Relaxed structures: Fm-3m Pt(111) on P6222 TaGe2(10-10)

10 cells of Pt(111) on 2 of TaGe2(10-10), with [1-21] along [1-210]; the film is strained by +2.7% and −3.2% in the plane and +0.5% along its normal. The learned potential PET-MAD placed the film on the substrate, for up to three pairs of terminations. DFT then relaxed up to 6 Å on each side of the interface, with the rest of the substrate held and the rest of the film rigid, and the same atoms of each slab alone.

The interface (Ge36Pt60Ta18), relaxed in r2SCAN+rVV10:
114
Lattice="4.9481 0 0 0 13.4629 0 0 0 38.4" pbc="T T F"
Ge 0.995 0.06 6.604
Ge 3.964 4.441 6.594
Ge 0.995 6.792 6.604
Ge 3.964 11.172 6.594
Ge 2.485 2.247 7.246
Ge 2.485 8.978 7.246
Ta 3.64 0.02 8.063
Ta 1.31 4.469 8.061
Ta 3.64 6.752 8.063
Ta 1.31 11.201 8.061
Ge 0.008 2.243 8.508
Ge 0.008 8.974 8.508
Ge 1.2 0.03 9.414
Ge 3.748 4.451 9.408
Ge 1.2 6.761 9.414
Ge 3.748 11.183 9.408
Ta 2.473 2.242 10.189
Ta 2.473 8.973 10.189
Ge 1.216 4.497 10.827
Ge 3.736 6.718 10.828
Ge 1.216 11.229 10.827
Ge 3.736 13.449 10.828
Ge 4.947 2.243 11.492
Ge 4.947 8.975 11.492
Ta 1.237 0 12.283
Ta 3.711 4.488 12.283
Ta 1.237 6.732 12.283
Ta 3.711 11.219 12.283
Ge 2.474 2.244 13.024
Ge 2.474 8.975 13.024
Ge 1.269 4.503 13.738
Ge 3.679 6.716 13.738
Ge 1.264 11.23 13.729
Ge 3.683 13.455 13.73
Ta 0.003 2.256 14.385
Ta 4.946 8.966 14.382
Ge 1.258 0.014 15.134
Ge 3.688 11.207 15.13
Ge 3.701 4.493 15.17
Ge 1.243 6.725 15.171
Ge 2.483 2.244 15.73
Ge 2.464 8.976 15.72
Ta 3.709 0.015 16.515
Ta 1.239 11.208 16.516
Ta 1.265 4.441 16.61
Ta 3.683 6.775 16.599
Ge 0.016 2.188 17.392
Ge 4.928 9.028 17.387
Ge 3.681 4.629 18.141
Ge 1.309 6.583 18.137
Ge 3.584 11.31 18.051
Ge 1.369 13.375 18.067
Ta 2.458 8.914 18.439
Ta 2.482 2.316 18.464
Pt 1.237 4.88 20.055
Pt 3.694 6.312 20.082
Pt 3.643 0.87 20.401
Pt 3.711 3.603 20.443
Pt 1.196 7.612 20.424
Pt 1.252 10.302 20.41
Pt 3.71 11.667 20.429
Pt 1.183 12.961 20.437
Pt 1.092 2.194 20.554
Pt 3.779 8.981 20.56
Pt 2.739 4.909 22.62
Pt 0.28 6.193 22.599
Pt 0.331 3.56 22.747
Pt 2.855 7.559 22.712
Pt 2.842 12.968 22.745
Pt 0.354 0.84 22.8
Pt 2.837 2.208 22.762
Pt 0.452 8.903 22.793
Pt 2.876 10.272 22.796
Pt 0.38 11.621 22.755
Pt 1.94 6.221 24.949
Pt 1.985 0.847 25.028
Pt 4.455 2.198 25.03
Pt 1.972 3.548 24.998
Pt 4.406 4.889 24.978
Pt 4.47 7.554 24.985
Pt 2.032 8.905 25.049
Pt 4.496 10.255 25.023
Pt 1.993 11.61 25.017
Pt 4.448 12.953 25.03
Pt 3.635 0.84 27.261
Pt 1.161 2.187 27.261
Pt 3.635 3.533 27.261
Pt 1.161 4.879 27.261
Pt 3.635 6.225 27.261
Pt 1.161 7.572 27.261
Pt 3.635 8.918 27.261
Pt 1.161 10.264 27.261
Pt 3.635 11.611 27.261
Pt 1.161 12.957 27.261
Pt 0.325 0.839 29.517
Pt 2.799 2.186 29.517
Pt 0.325 3.532 29.517
Pt 2.799 4.878 29.517
Pt 0.325 6.225 29.517
Pt 2.799 7.571 29.517
Pt 0.325 8.917 29.517
Pt 2.799 10.263 29.517
Pt 0.325 11.61 29.517
Pt 2.799 12.956 29.517
Pt 1.971 0.841 31.814
Pt 4.445 2.188 31.814
Pt 1.971 3.534 31.814
Pt 4.445 4.88 31.814
Pt 1.971 6.226 31.814
Pt 4.445 7.573 31.814
Pt 1.971 8.919 31.814
Pt 4.445 10.265 31.814
Pt 1.971 11.612 31.814
Pt 4.445 12.958 31.814

The strained slab of Fm-3m Pt(111) alone (Pt60), relaxed in r2SCAN+rVV10:
60
Lattice="4.9481 0 0 0 13.4629 0 0 0 25.6" pbc="T T F"
Pt 3.685 0.852 7.16
Pt 1.212 2.198 7.16
Pt 3.685 3.544 7.16
Pt 1.21 4.891 7.16
Pt 3.684 6.237 7.16
Pt 1.212 7.583 7.16
Pt 3.685 8.929 7.16
Pt 1.21 10.276 7.16
Pt 3.684 11.622 7.16
Pt 1.21 12.968 7.16
Pt 0.349 0.844 9.434
Pt 2.823 2.19 9.434
Pt 0.349 3.536 9.435
Pt 2.822 4.883 9.434
Pt 0.348 6.229 9.434
Pt 2.823 7.575 9.434
Pt 0.35 8.922 9.434
Pt 2.824 10.268 9.434
Pt 0.349 11.614 9.434
Pt 2.823 12.961 9.434
Pt 1.978 0.838 11.682
Pt 4.452 2.184 11.682
Pt 1.978 3.531 11.682
Pt 4.452 4.877 11.682
Pt 1.978 6.223 11.682
Pt 4.452 7.57 11.681
Pt 1.979 8.916 11.682
Pt 4.453 10.262 11.682
Pt 1.978 11.609 11.682
Pt 4.452 12.955 11.682
Pt 3.608 0.835 13.926
Pt 1.134 2.181 13.926
Pt 3.608 3.528 13.926
Pt 1.134 4.874 13.926
Pt 3.608 6.22 13.926
Pt 1.134 7.566 13.926
Pt 3.608 8.913 13.926
Pt 1.134 10.259 13.926
Pt 3.608 11.605 13.926
Pt 1.134 12.952 13.926
Pt 0.298 0.834 16.182
Pt 2.772 2.18 16.182
Pt 0.298 3.527 16.182
Pt 2.772 4.873 16.182
Pt 0.298 6.219 16.182
Pt 2.772 7.566 16.182
Pt 0.298 8.912 16.182
Pt 2.772 10.258 16.182
Pt 0.298 11.604 16.182
Pt 2.772 12.951 16.182
Pt 1.944 0.836 18.479
Pt 4.418 2.182 18.479
Pt 1.944 3.529 18.479
Pt 4.418 4.875 18.479
Pt 1.944 6.221 18.479
Pt 4.418 7.567 18.479
Pt 1.944 8.914 18.479
Pt 4.418 10.26 18.479
Pt 1.944 11.606 18.479
Pt 4.418 12.953 18.479

The interface (Ge36Pt60Ta18), relaxed in r2SCAN+rVV10:
114
Lattice="4.9481 0 0 0 13.4629 0 0 0 38.4" pbc="T T F"
Ta 0.004 2.245 6.691
Ta 0.004 8.976 6.691
Ge 3.917 4.648 6.811
Ge 1.057 6.578 6.819
Ge 3.917 11.379 6.811
Ge 1.057 13.31 6.819
Ge 2.481 2.251 7.555
Ge 2.481 8.982 7.555
Ta 3.73 0.016 8.454
Ta 1.221 4.473 8.459
Ta 3.73 6.748 8.454
Ta 1.221 11.204 8.459
Ge 0.005 2.243 9.302
Ge 0.005 8.974 9.302
Ge 1.241 0.014 9.804
Ge 3.709 4.473 9.801
Ge 1.241 6.745 9.804
Ge 3.709 11.204 9.801
Ta 2.472 2.244 10.581
Ta 2.472 8.975 10.581
Ge 1.215 4.511 11.264
Ge 3.738 6.708 11.265
Ge 1.215 11.242 11.264
Ge 3.738 13.439 11.265
Ge 0 2.244 11.974
Ge 0 8.975 11.974
Ta 1.237 0 12.714
Ta 3.711 4.488 12.714
Ta 1.237 6.732 12.714
Ta 3.711 11.219 12.714
Ge 2.474 2.248 13.49
Ge 2.471 8.976 13.49
Ge 3.691 6.727 14.142
Ge 3.697 0.002 14.162
Ge 1.261 4.499 14.161
Ge 1.249 11.22 14.161
Ta 0.004 2.25 14.835
Ta 4.94 8.977 14.829
Ge 1.298 0.021 15.551
Ge 3.678 4.466 15.568
Ge 1.282 6.758 15.562
Ge 3.663 11.2 15.564
Ge 2.483 2.266 16.362
Ge 2.447 8.982 16.367
Ta 3.782 6.759 16.904
Ta 3.826 0.018 16.984
Ta 1.19 4.51 16.976
Ta 1.124 11.204 17.017
Ge 0.016 2.235 18.018
Ge 0.003 8.934 18.117
Ge 1.502 0.08 18.327
Ge 1.645 6.698 18.445
Ge 3.494 11.094 18.35
Ge 3.894 4.7 18.471
Pt 3.362 1.111 19.794
Pt 1.006 10.673 20.02
Pt 0.86 5.114 20.189
Pt 3.444 6.589 20.199
Pt 3.419 9.289 20.182
Pt 0.804 2.445 20.349
Pt 0.913 7.987 20.319
Pt 3.189 3.73 20.473
Pt 3.389 11.986 20.548
Pt 0.846 13.271 20.576
Pt 4.875 3.89 22.638
Pt 2.411 5.232 22.636
Pt 4.925 6.569 22.588
Pt 2.483 7.913 22.565
Pt 4.931 9.27 22.589
Pt 2.435 10.589 22.64
Pt 4.817 1.201 22.673
Pt 2.35 2.503 22.679
Pt 2.454 13.317 22.729
Pt 0.007 11.926 22.752
Pt 3.989 2.543 24.93
Pt 1.523 3.891 24.924
Pt 4.021 5.238 24.912
Pt 1.548 6.576 24.9
Pt 4.01 7.908 24.892
Pt 1.535 9.246 24.882
Pt 4.021 10.583 24.941
Pt 1.525 1.185 24.954
Pt 1.569 11.933 24.962
Pt 4.028 13.303 24.953
Pt 3.183 1.184 27.179
Pt 0.709 2.53 27.179
Pt 3.183 3.876 27.179
Pt 0.709 5.222 27.179
Pt 3.183 6.569 27.179
Pt 0.709 7.915 27.179
Pt 3.183 9.261 27.179
Pt 0.709 10.608 27.179
Pt 3.183 11.954 27.179
Pt 0.709 13.3 27.179
Pt 4.821 1.183 29.435
Pt 2.347 2.529 29.435
Pt 4.821 3.875 29.435
Pt 2.347 5.221 29.435
Pt 4.821 6.568 29.435
Pt 2.347 7.914 29.435
Pt 4.821 9.26 29.435
Pt 2.347 10.607 29.435
Pt 4.821 11.953 29.435
Pt 2.347 13.299 29.435
Pt 1.519 1.185 31.732
Pt 3.993 2.531 31.732
Pt 1.519 3.877 31.732
Pt 3.993 5.224 31.732
Pt 1.519 6.57 31.732
Pt 3.993 7.916 31.732
Pt 1.519 9.262 31.732
Pt 3.993 10.609 31.732
Pt 1.519 11.955 31.732
Pt 3.993 13.301 31.732
